Relaxed surfaces of Pt5ZnAs (P4/mmm)

Miller indices refer to the conventional cell with roughly a = 3.9 Å, c = 7.1 Å. A slab's termination, or an adsorbate's site, needn't be the most stable one. Unless it was free, the lattice is the bulk crystal's, which may come from another functional.

A (001) slab (4 As, 20 Pt and 4 Zn atoms), relaxed in RPBE:
28
Lattice="5.6378 0 0 0 5.6378 0 0 0 28.6443" pbc="T T F"
As 0 0 7.359
Pt 1.456 1.456 8.744
Pt 4.181 1.456 8.744
Pt 1.456 4.181 8.744
Pt 4.181 4.181 8.744
Pt 0 0 10.696
Zn 2.819 0 10.691
Zn 0 2.819 10.691
Pt 2.819 2.819 10.737
Pt 1.398 1.398 12.708
Pt 4.239 1.398 12.708
Pt 1.398 4.239 12.708
Pt 4.239 4.239 12.708
As 2.819 2.819 14.288
As 0 0 14.356
Pt 1.42 1.42 15.936
Pt 4.217 1.42 15.936
Pt 1.42 4.217 15.936
Pt 4.217 4.217 15.936
Pt 0 0 17.908
Pt 2.819 2.819 17.949
Zn 2.819 0 17.953
Zn 0 2.819 17.953
Pt 1.363 1.363 19.901
Pt 4.275 1.363 19.901
Pt 1.363 4.275 19.901
Pt 4.275 4.275 19.901
As 2.819 2.819 21.285

A (001) slab with O added as an adsorbate (8 As, 1 O, 40 Pt and 8 Zn atoms), relaxed in RPBE with the first 30 atoms held:
57
Lattice="5.6378 5.6378 0 -5.6378 5.6378 0 0 0 28.6443" pbc="T T F"
As 0 0 6.109
As 0 5.638 6.109
Pt -1.456 1.456 7.494
Pt 1.456 1.456 7.494
Pt -4.181 4.181 7.494
Pt -1.456 4.181 7.494
Pt 1.456 4.181 7.494
Pt 4.181 4.181 7.494
Pt -1.456 7.094 7.494
Pt 1.456 7.094 7.494
Pt 0 0 9.446
Zn 0 2.819 9.441
Zn -2.819 5.638 9.441
Pt 0 5.638 9.446
Zn 2.819 5.638 9.441
Zn 0 8.457 9.441
Pt -2.819 2.819 9.487
Pt 2.819 2.819 9.487
Pt -1.398 1.398 11.458
Pt 1.398 1.398 11.458
Pt -4.239 4.239 11.458
Pt -1.398 4.239 11.458
Pt 1.398 4.239 11.458
Pt 4.239 4.239 11.458
Pt -1.398 7.036 11.458
Pt 1.398 7.036 11.458
As -2.819 2.819 13.038
As 2.819 2.819 13.038
As 0 0 13.106
As 0 5.638 13.106
Pt 1.415 1.42 14.686
Pt -1.429 4.215 14.673
Pt 1.415 4.218 14.686
Pt 4.217 4.221 14.674
Pt 1.407 7.048 14.74
Pt -1.421 7.054 14.674
Pt 4.209 7.06 14.673
Pt 1.407 9.865 14.74
Pt -2.79 2.819 16.714
Zn 0.004 2.819 16.691
Pt -0.05 5.602 16.688
Zn 2.82 5.624 16.672
Zn -2.818 5.652 16.672
Pt 5.588 5.673 16.688
Pt -2.812 8.457 16.672
Zn 0.014 8.457 16.701
Pt 1.392 4.256 18.632
Pt -4.245 7.019 18.632
Pt -1.362 7.034 18.631
Pt -1.362 9.879 18.631
Pt -4.223 4.312 18.66
Pt -1.351 4.314 18.679
Pt 1.414 6.964 18.66
Pt 4.287 6.962 18.679
As -2.809 8.457 20.066
O -1.706 2.819 20.173
As 2.091 8.457 20.414

A (001) slab with O added as an adsorbate (8 As, 1 O, 40 Pt and 8 Zn atoms), relaxed in RPBE with the first 30 atoms held:
57
Lattice="5.6378 5.6378 0 -5.6378 5.6378 0 0 0 28.6443" pbc="T T F"
As 0 0 6.109
As 0 5.638 6.109
Pt -1.456 1.456 7.494
Pt 1.456 1.456 7.494
Pt -4.181 4.181 7.494
Pt -1.456 4.181 7.494
Pt 1.456 4.181 7.494
Pt 4.181 4.181 7.494
Pt -1.456 7.094 7.494
Pt 1.456 7.094 7.494
Pt 0 0 9.446
Zn 0 2.819 9.441
Zn -2.819 5.638 9.441
Pt 0 5.638 9.446
Zn 2.819 5.638 9.441
Zn 0 8.457 9.441
Pt -2.819 2.819 9.487
Pt 2.819 2.819 9.487
Pt -1.398 1.398 11.458
Pt 1.398 1.398 11.458
Pt -4.239 4.239 11.458
Pt -1.398 4.239 11.458
Pt 1.398 4.239 11.458
Pt 4.239 4.239 11.458
Pt -1.398 7.036 11.458
Pt 1.398 7.036 11.458
As -2.819 2.819 13.038
As 2.819 2.819 13.038
As 0 0 13.106
As 0 5.638 13.106
Pt -1.419 1.419 14.682
Pt 1.419 1.419 14.697
Pt -4.219 4.219 14.682
Pt -1.419 4.219 14.682
Pt 1.419 4.219 14.697
Pt 4.219 4.219 14.697
Pt -1.419 7.057 14.697
Pt 1.419 7.057 14.682
Pt 0 0 16.67
Pt -2.819 2.819 16.685
Zn -0.01 2.819 16.695
Pt 2.819 2.819 16.698
Zn -2.819 5.628 16.695
Pt 0 5.638 16.67
Zn 2.819 5.648 16.695
Zn 0.01 8.457 16.695
Pt -1.366 1.366 18.645
Pt 1.369 1.369 18.646
Pt -4.272 4.272 18.645
Pt -1.366 4.272 18.645
Pt 1.369 4.269 18.646
Pt 4.269 4.269 18.646
Pt -1.369 7.007 18.646
Pt 1.366 7.004 18.645
As -2.819 2.819 20.03
As 2.819 2.819 20.064
O 2.819 2.819 21.719

A (001) slab (8 As, 40 Pt and 8 Zn atoms), relaxed in RPBE with the first 30 atoms held:
56
Lattice="5.6378 5.6378 0 -5.6378 5.6378 0 0 0 28.6443" pbc="T T F"
As 0 0 6.109
As 0 5.638 6.109
Pt -1.456 1.456 7.494
Pt 1.456 1.456 7.494
Pt -4.181 4.181 7.494
Pt -1.456 4.181 7.494
Pt 1.456 4.181 7.494
Pt 4.181 4.181 7.494
Pt -1.456 7.094 7.494
Pt 1.456 7.094 7.494
Pt 0 0 9.446
Zn 0 2.819 9.441
Zn -2.819 5.638 9.441
Pt 0 5.638 9.446
Zn 2.819 5.638 9.441
Zn 0 8.457 9.441
Pt -2.819 2.819 9.487
Pt 2.819 2.819 9.487
Pt -1.398 1.398 11.458
Pt 1.398 1.398 11.458
Pt -4.239 4.239 11.458
Pt -1.398 4.239 11.458
Pt 1.398 4.239 11.458
Pt 4.239 4.239 11.458
Pt -1.398 7.036 11.458
Pt 1.398 7.036 11.458
As -2.819 2.819 13.038
As 2.819 2.819 13.038
As 0 0 13.106
As 0 5.638 13.106
Pt -1.416 1.421 14.69
Pt -4.214 4.219 14.683
Pt -1.416 4.216 14.69
Pt 1.423 4.218 14.684
Pt -4.215 7.058 14.684
Pt -1.418 7.058 14.687
Pt 1.424 7.057 14.683
Pt -1.418 9.855 14.687
Pt -2.816 2.819 16.695
Zn 0.009 2.819 16.711
Pt -5.627 5.636 16.657
Zn -2.811 5.639 16.709
Pt 0.011 5.64 16.657
Zn 2.827 5.637 16.709
Pt -2.814 8.457 16.695
Zn 0.009 8.457 16.707
Pt -1.355 1.363 18.644
Pt -1.355 4.274 18.644
Pt -4.267 4.274 18.656
Pt 1.373 4.274 18.652
Pt -4.265 7.002 18.652
Pt -1.355 7.003 18.652
Pt 1.371 7.002 18.656
Pt -1.355 9.911 18.652
As -2.806 2.819 20.034
As -2.809 8.457 20.039
